Relaxed structures: MgLa2N2

Films of MgLa2N2 were cut with (100), (110) or (101) faces. Each has the bulk's composition, and bare surfaces. Indices refer to the conventional cell of the ordered crystal (I4/mmm). The in-plane lattice was held at the bulk's, and all atoms relaxed.

The (100) surface of MgLa2N2 (I4/mmm), 9.3 Å film, relaxed in r2SCAN:
25
Lattice="3.7643 0 0 0 13.7667 0 0 0 20.4714" pbc="T T F"
La 1.882 2.474 6.517
Mg 1.882 6.883 6.539
La 1.882 11.293 6.517
N 1.882 4.72 6.766
N 1.882 9.047 6.766
N 0 2.244 8.093
N 0 11.523 8.093
Mg 0 0 8.226
La 0 4.791 8.371
La 0 8.975 8.371
La 1.882 2.189 10.236
N 1.882 4.54 10.236
Mg 1.882 6.883 10.236
N 1.882 9.227 10.236
La 1.882 11.577 10.236
La 0 4.791 12.101
La 0 8.975 12.101
Mg 0 0 12.245
N 0 2.244 12.379
N 0 11.523 12.379
N 1.882 4.72 13.705
N 1.882 9.047 13.705
Mg 1.882 6.883 13.932
La 1.882 2.474 13.954
La 1.882 11.293 13.954

The (100) surface of MgLa2N2 (I4/mmm), 9.3 Å film, relaxed in PBEsol:
25
Lattice="3.7364 0 0 0 13.5335 0 0 0 20.4714" pbc="T T F"
Mg 1.868 6.767 6.5
La 1.868 2.403 6.56
La 1.868 11.13 6.56
N 1.868 4.624 6.782
N 1.868 8.909 6.782
N 0 2.231 8.132
N 0 11.303 8.132
Mg 0 0 8.31
La 0 4.727 8.375
La 0 8.807 8.375
La 1.868 2.184 10.236
N 1.868 4.522 10.236
Mg 1.868 6.767 10.236
N 1.868 9.012 10.236
La 1.868 11.349 10.236
La 0 4.727 12.097
La 0 8.807 12.097
Mg 0 0 12.162
N 0 2.231 12.34
N 0 11.303 12.34
N 1.868 4.624 13.689
N 1.868 8.909 13.689
La 1.868 2.403 13.911
La 1.868 11.13 13.911
Mg 1.868 6.767 13.971

The (110) surface of MgLa2N2 (I4/mmm), 10.6 Å film, relaxed in r2SCAN:
20
Lattice="7.3801 0.0215 0 -1.9345 4.9597 0 0 0 20.9246" pbc="T T F"
La 2.095 0.817 6.554
Mg -0.967 2.48 6.641
La 3.351 4.164 6.554
N 4.353 1.698 6.682
N 1.092 3.283 6.682
Mg 0 0 9.045
N 2.087 0.814 8.968
N 3.359 4.167 8.968
La 4.399 1.716 9.136
La 1.047 3.265 9.136
La 2.014 0.786 11.788
La 3.431 4.196 11.788
Mg -0.967 2.48 11.879
N 4.326 1.687 11.956
N 1.119 3.294 11.956
N 2.059 0.803 14.243
N 3.386 4.178 14.243
Mg 0 0 14.284
La 4.318 1.684 14.371
La 1.128 3.297 14.371

The (110) surface of MgLa2N2 (I4/mmm), 10.6 Å film, relaxed in PBEsol:
20
Lattice="7.2643 -0.0024 0 -1.9201 4.9228 0 0 0 20.9246" pbc="T T F"
La 2.056 0.802 6.573
La 3.288 4.118 6.573
N 4.254 1.659 6.695
Mg -0.96 2.461 6.673
N 1.09 3.261 6.695
N 2.057 0.802 8.972
N 3.288 4.118 8.972
Mg 0 0 9.053
La 4.32 1.685 9.154
La 1.024 3.235 9.154
La 1.984 0.774 11.771
La 3.36 4.146 11.771
Mg -0.96 2.461 11.872
N 4.248 1.657 11.953
N 1.096 3.264 11.953
N 2.05 0.8 14.23
N 3.294 4.121 14.23
Mg 0 0 14.251
La 4.248 1.657 14.352
La 1.096 3.263 14.352

The (101) surface of MgLa2N2 (I4/mmm), 10.8 Å film, relaxed in r2SCAN:
15
Lattice="7.3801 0.0147 0 -0.9673 3.638 0 0 0 22.655" pbc="T T F"
La 1.174 2.26 6.549
N 3.141 2.783 7.463
Mg 5.261 3.346 7.595
N 1.062 0.282 7.906
La 3.425 0.911 8.937
La 0.04 1.958 10.125
N 2.327 2.566 10.928
Mg 4.463 3.134 11.328
N 0.186 0.049 11.727
La 2.473 0.657 12.53
La 6.468 1.72 13.718
N 1.451 2.333 14.749
Mg 3.664 2.922 15.06
N 5.784 3.486 15.192
La 1.339 0.356 16.106

The (101) surface of MgLa2N2 (I4/mmm), 10.8 Å film, relaxed in PBEsol:
15
Lattice="7.2643 -0.0017 0 -0.9601 3.6109 0 0 0 22.655" pbc="T T F"
La 1.158 2.241 6.589
N 3.1 2.757 7.491
Mg 5.197 3.315 7.608
N 1.084 0.288 7.956
La 3.384 0.9 8.964
La 0.046 1.945 10.123
N 2.275 2.538 10.918
Mg 4.386 3.099 11.328
N 0.193 0.051 11.737
La 2.421 0.644 12.532
La 6.348 1.688 13.691
N 1.383 2.301 14.699
Mg 3.575 2.884 15.047
N 5.671 3.441 15.164
La 1.31 0.348 16.066
